Relaxed surfaces of SnTa8 (C2/m)

Miller indices refer to the conventional cell with roughly a = 10.0 Å, b = 4.7 Å, c = 8.6 Å, beta = 125.3°. A slab's termination, or an adsorbate's site, needn't be the most stable one. Unless it was free, the lattice is the bulk crystal's, which may come from another functional.

A (001) slab (4 Sn and 32 Ta atoms), relaxed in RPBE:
36
Lattice="5.5713 0 0 -1.5125 8.601 0 0 0 29.1394" pbc="T T F"
Sn -0.001 0.038 7.538
Ta 2.921 1.098 8.429
Ta -0.426 5.555 8.49
Ta 0.429 2.514 9.117
Ta 2.476 6.655 9.127
Ta 3.498 3.622 9.772
Ta -0.011 7.865 9.914
Ta 4.513 0.499 10.6
Ta 0.981 4.802 10.665
Ta 2.013 1.689 11.325
Ta 4.044 5.972 11.361
Ta 4.988 2.891 12.114
Ta 1.5 7.202 12.195
Ta 2.54 4.059 12.93
Ta -1.021 8.366 12.93
Ta 3.542 0.969 13.765
Ta 0.02 5.244 13.774
Sn 0.939 2.192 14.543
Sn 3.014 6.46 14.597
Ta 3.932 3.407 15.366
Ta 0.41 7.682 15.375
Ta 4.973 0.285 16.209
Ta 1.412 4.592 16.21
Ta 2.452 1.449 16.944
Ta 4.535 5.76 17.025
Ta -0.091 2.68 17.778
Ta 1.939 6.962 17.815
Ta 2.972 3.849 18.474
Ta -0.56 8.152 18.539
Ta 3.963 0.786 19.226
Ta 0.454 5.029 19.368
Ta 1.476 1.997 20.012
Ta 3.524 6.137 20.022
Ta 4.378 3.096 20.649
Ta 1.032 7.554 20.71
Sn 5.466 0.012 21.601

A (001) slab with H added as an adsorbate (1 H, 8 Sn and 64 Ta atoms), relaxed in RPBE with the first 38 atoms held:
73
Lattice="4.0588 8.601 0 -7.0838 8.601 0 0 0 29.1394" pbc="T T F"
Sn -0.001 0.038 6.288
Sn -1.513 8.639 6.288
Ta -0.426 5.555 7.24
Ta -4.163 9.699 7.179
Ta 1.408 9.699 7.179
Ta -1.939 14.156 7.24
Ta 0.429 2.514 7.867
Ta -3.095 6.655 7.877
Ta 2.476 6.655 7.877
Ta -1.084 11.115 7.867
Ta -2.073 3.622 8.522
Ta -3.585 12.223 8.522
Ta -5.582 7.865 8.664
Ta -0.011 7.865 8.664
Ta 0.981 4.802 9.415
Ta -2.571 9.1 9.35
Ta 3 9.1 9.35
Ta -0.532 13.403 9.415
Ta -1.527 5.972 10.111
Ta -5.071 10.29 10.075
Ta 0.501 10.29 10.075
Ta -3.04 14.573 10.111
Ta -0.583 2.891 10.864
Ta -4.071 7.202 10.945
Ta 1.5 7.202 10.945
Ta -2.095 11.492 10.864
Ta -3.031 4.059 11.68
Ta -6.592 8.366 11.68
Ta -1.021 8.366 11.68
Ta -4.544 12.66 11.68
Ta 0.02 5.244 12.524
Ta -3.542 9.57 12.515
Ta 2.03 9.57 12.515
Ta -1.492 13.845 12.524
Sn 0.939 2.192 13.293
Sn -2.558 6.46 13.347
Sn 3.014 6.46 13.347
Sn -0.574 10.793 13.293
Ta -1.633 3.409 14.115
Ta -5.16 7.681 14.122
Ta 0.414 7.683 14.13
Ta -3.155 12.014 14.115
Ta 1.41 4.591 14.962
Ta -2.115 8.887 14.959
Ta 3.455 8.887 14.954
Ta -0.095 13.192 14.961
Ta -4.639 10.054 15.691
Ta 0.94 10.059 15.696
Ta -1.034 5.763 15.788
Ta -2.554 14.362 15.777
Ta -0.095 2.684 16.526
Ta -1.611 11.285 16.512
Ta -3.632 6.963 16.553
Ta 1.932 6.972 16.55
Ta -2.59 3.857 17.228
Ta -4.112 12.46 17.228
Ta -6.14 8.148 17.283
Ta -0.568 8.164 17.292
Ta -3.127 9.385 17.962
Ta 2.433 9.382 17.975
Ta -1.063 13.626 18.105
Ta 0.45 5.031 18.176
Ta -5.604 10.591 18.745
Ta -2.055 6.154 18.777
Ta -0.044 10.629 18.759
Ta -3.575 14.78 18.776
Ta -1.202 3.068 19.408
Ta -2.706 11.69 19.394
Ta -4.571 7.542 19.451
Ta 0.984 7.577 19.502
H 1.707 5.777 19.703
Sn -1.634 8.639 20.35
Sn 3.931 8.65 20.362

A (001) slab with H added as an adsorbate (1 H, 8 Sn and 64 Ta atoms), relaxed in RPBE with the first 38 atoms held:
73
Lattice="4.0588 8.601 0 -7.0838 8.601 0 0 0 29.1394" pbc="T T F"
Sn -0.001 0.038 6.288
Sn -1.513 8.639 6.288
Ta -0.426 5.555 7.24
Ta -4.163 9.699 7.179
Ta 1.408 9.699 7.179
Ta -1.939 14.156 7.24
Ta 0.429 2.514 7.867
Ta -3.095 6.655 7.877
Ta 2.476 6.655 7.877
Ta -1.084 11.115 7.867
Ta -2.073 3.622 8.522
Ta -3.585 12.223 8.522
Ta -5.582 7.865 8.664
Ta -0.011 7.865 8.664
Ta 0.981 4.802 9.415
Ta -2.571 9.1 9.35
Ta 3 9.1 9.35
Ta -0.532 13.403 9.415
Ta -1.527 5.972 10.111
Ta -5.071 10.29 10.075
Ta 0.501 10.29 10.075
Ta -3.04 14.573 10.111
Ta -0.583 2.891 10.864
Ta -4.071 7.202 10.945
Ta 1.5 7.202 10.945
Ta -2.095 11.492 10.864
Ta -3.031 4.059 11.68
Ta -6.592 8.366 11.68
Ta -1.021 8.366 11.68
Ta -4.544 12.66 11.68
Ta 0.02 5.244 12.524
Ta -3.542 9.57 12.515
Ta 2.03 9.57 12.515
Ta -1.492 13.845 12.524
Sn 0.939 2.192 13.293
Sn -2.558 6.46 13.347
Sn 3.014 6.46 13.347
Sn -0.574 10.793 13.293
Ta -1.641 3.407 14.117
Ta -5.166 7.679 14.122
Ta 0.411 7.688 14.124
Ta -3.149 12.005 14.12
Ta 1.41 4.594 14.958
Ta -2.108 8.89 14.964
Ta 3.46 8.885 14.962
Ta -0.106 13.193 14.962
Ta -4.632 10.048 15.697
Ta 0.935 10.054 15.7
Ta -1.039 5.762 15.772
Ta -2.551 14.36 15.772
Ta -0.096 2.677 16.524
Ta -1.607 11.28 16.542
Ta -3.632 6.973 16.558
Ta 1.921 6.962 16.558
Ta -2.601 3.859 17.22
Ta -4.128 12.46 17.218
Ta -6.138 8.151 17.28
Ta -0.566 8.159 17.287
Ta -3.134 9.391 17.974
Ta 2.446 9.368 17.974
Ta 0.454 5.035 18.111
Ta -1.047 13.655 18.097
Ta -2.032 6.147 18.772
Ta -5.601 10.581 18.754
Ta -0.012 10.621 18.759
Ta -3.582 14.659 18.919
Ta -1.199 3.088 19.391
Ta -4.539 7.561 19.431
Ta 1.031 7.543 19.462
Ta -2.756 11.817 19.456
Sn -1.612 8.651 20.33
Sn 3.951 8.615 20.352
H -3.362 13.413 20.397

A (001) slab with OH added as an adsorbate (1 H, 1 O, 8 Sn and 64 Ta atoms), relaxed in RPBE with the first 38 atoms held:
74
Lattice="4.0588 8.601 0 -7.0838 8.601 0 0 0 29.1394" pbc="T T F"
Sn -0.001 0.038 6.288
Sn -1.513 8.639 6.288
Ta -0.426 5.555 7.24
Ta -4.163 9.699 7.179
Ta 1.408 9.699 7.179
Ta -1.939 14.156 7.24
Ta 0.429 2.514 7.867
Ta -3.095 6.655 7.877
Ta 2.476 6.655 7.877
Ta -1.084 11.115 7.867
Ta -2.073 3.622 8.522
Ta -3.585 12.223 8.522
Ta -5.582 7.865 8.664
Ta -0.011 7.865 8.664
Ta 0.981 4.802 9.415
Ta -2.571 9.1 9.35
Ta 3 9.1 9.35
Ta -0.532 13.403 9.415
Ta -1.527 5.972 10.111
Ta -5.071 10.29 10.075
Ta 0.501 10.29 10.075
Ta -3.04 14.573 10.111
Ta -0.583 2.891 10.864
Ta -4.071 7.202 10.945
Ta 1.5 7.202 10.945
Ta -2.095 11.492 10.864
Ta -3.031 4.059 11.68
Ta -6.592 8.366 11.68
Ta -1.021 8.366 11.68
Ta -4.544 12.66 11.68
Ta 0.02 5.244 12.524
Ta -3.542 9.57 12.515
Ta 2.03 9.57 12.515
Ta -1.492 13.845 12.524
Sn 0.939 2.192 13.293
Sn -2.558 6.46 13.347
Sn 3.014 6.46 13.347
Sn -0.574 10.793 13.293
Ta -1.642 3.409 14.116
Ta -5.166 7.675 14.124
Ta 0.412 7.691 14.123
Ta -3.147 12.004 14.128
Ta 1.414 4.593 14.957
Ta -2.108 8.889 14.959
Ta 3.464 8.88 14.967
Ta -0.114 13.199 14.965
Ta -4.631 10.048 15.697
Ta 0.94 10.054 15.7
Ta -1.035 5.768 15.768
Ta -2.556 14.358 15.773
Ta -0.091 2.681 16.51
Ta -1.608 11.281 16.531
Ta -3.634 6.975 16.554
Ta 1.924 6.963 16.568
Ta -2.596 3.869 17.211
Ta -4.116 12.464 17.225
Ta -6.138 8.148 17.289
Ta -0.563 8.163 17.281
Ta -3.141 9.382 17.972
Ta 2.452 9.381 17.97
Ta 0.45 5.037 18.097
Ta -1.062 13.652 18.103
Ta -5.608 10.596 18.733
Ta -0.001 10.635 18.745
Ta -2.039 6.156 18.769
Ta -3.58 14.654 19.023
Ta -1.188 3.112 19.386
Ta 1.042 7.535 19.44
Ta -4.539 7.556 19.434
Ta -2.734 11.783 19.503
Sn -1.601 8.674 20.322
Sn 3.951 8.663 20.357
O -3.483 13.317 20.733
H -4.391 13.19 21.071

A (001) slab with OH added as an adsorbate (1 H, 1 O, 8 Sn and 64 Ta atoms), relaxed in RPBE with the first 38 atoms held:
74
Lattice="4.0588 8.601 0 -7.0838 8.601 0 0 0 29.1394" pbc="T T F"
Sn -0.001 0.038 6.288
Sn -1.513 8.639 6.288
Ta -0.426 5.555 7.24
Ta -4.163 9.699 7.179
Ta 1.408 9.699 7.179
Ta -1.939 14.156 7.24
Ta 0.429 2.514 7.867
Ta -3.095 6.655 7.877
Ta 2.476 6.655 7.877
Ta -1.084 11.115 7.867
Ta -2.073 3.622 8.522
Ta -3.585 12.223 8.522
Ta -5.582 7.865 8.664
Ta -0.011 7.865 8.664
Ta 0.981 4.802 9.415
Ta -2.571 9.1 9.35
Ta 3 9.1 9.35
Ta -0.532 13.403 9.415
Ta -1.527 5.972 10.111
Ta -5.071 10.29 10.075
Ta 0.501 10.29 10.075
Ta -3.04 14.573 10.111
Ta -0.583 2.891 10.864
Ta -4.071 7.202 10.945
Ta 1.5 7.202 10.945
Ta -2.095 11.492 10.864
Ta -3.031 4.059 11.68
Ta -6.592 8.366 11.68
Ta -1.021 8.366 11.68
Ta -4.544 12.66 11.68
Ta 0.02 5.244 12.524
Ta -3.542 9.57 12.515
Ta 2.03 9.57 12.515
Ta -1.492 13.845 12.524
Sn 0.939 2.192 13.293
Sn -2.558 6.46 13.347
Sn 3.014 6.46 13.347
Sn -0.574 10.793 13.293
Ta -1.632 3.403 14.127
Ta -5.16 7.689 14.123
Ta 0.411 7.681 14.124
Ta -3.156 12.006 14.116
Ta 1.404 4.594 14.96
Ta -2.111 8.887 14.956
Ta 3.457 8.892 14.958
Ta -0.096 13.19 14.959
Ta -4.64 10.058 15.696
Ta 0.936 10.059 15.707
Ta -1.048 5.755 15.785
Ta -2.552 14.365 15.768
Ta -0.093 2.671 16.524
Ta -1.604 11.284 16.523
Ta -3.632 6.965 16.556
Ta 1.944 6.969 16.551
Ta -2.619 3.854 17.226
Ta -4.114 12.461 17.211
Ta -0.561 8.149 17.281
Ta -6.139 8.16 17.281
Ta -3.123 9.387 17.963
Ta 2.437 9.387 17.989
Ta 0.463 5.024 18.138
Ta -1.065 13.645 18.1
Ta -2.041 6.129 18.757
Ta -5.616 10.63 18.75
Ta -0.028 10.596 18.751
Ta -3.558 14.741 18.767
Ta 1.042 7.533 19.439
Ta -2.715 11.695 19.386
Ta -4.529 7.573 19.451
Ta -1.207 3.157 19.62
Sn -1.617 8.62 20.339
Sn 3.98 8.612 20.329
O -1.517 3.419 21.501
H -1.025 3.685 22.29
